Relaxed surfaces of Al8N12Fe3Co (P3m1)

Miller indices refer to the conventional cell with roughly a = 3.1 Å, c = 29.6 Å. A slab's termination, or an adsorbate's site, needn't be the most stable one. Unless it was free, the lattice is the bulk crystal's, which may come from another functional.

A (0001) slab (16 Al, 2 Co, 6 Fe and 24 N atoms), relaxed in r2SCAN with the first 32 atoms held:
48
Lattice="3.1044 0 0 0 5.383 0 0 0 42.4176" pbc="T T F"
N 1.552 0.632 12.135
N 0 3.323 12.135
Al 1.552 2.425 12.698
Al 0 5.117 12.698
N 1.552 2.428 14.616
N 0 5.12 14.616
Al 0 1.53 15.213
Al 1.552 4.222 15.213
N 0 1.53 17.114
N 1.552 4.222 17.114
Al 1.552 2.428 17.701
Al 0 5.12 17.701
N 1.552 2.428 19.603
N 0 5.12 19.603
Al 0 1.531 20.19
Al 1.552 4.222 20.19
N 0 1.53 22.092
N 1.552 4.222 22.092
Al 1.552 2.428 22.68
Al 0 5.12 22.68
N 1.552 2.429 24.581
N 0 5.12 24.581
Al 0 1.531 25.169
Al 1.552 4.222 25.169
N 0 1.53 27.07
N 1.552 4.222 27.07
Al 1.552 2.428 27.658
Al 0 5.12 27.658
N 1.552 2.429 29.559
N 0 5.121 29.559
Al 0 1.532 30.144
Al 1.552 4.223 30.144
N 1.552 2.461 7.303
N 0 5.152 7.303
Fe 0 1.511 7.77
Fe 1.552 4.203 7.77
N 0 1.522 9.612
N 1.552 4.213 9.612
Co 1.552 0.623 10.171
Co 0 3.314 10.171
N 0 1.542 32.053
N 1.552 4.234 32.053
Fe 1.552 0.606 32.765
Fe 0 3.298 32.765
N 1.552 0.479 34.743
N 0 3.17 34.743
Fe 1.552 2.271 35.123
Fe 0 4.963 35.123
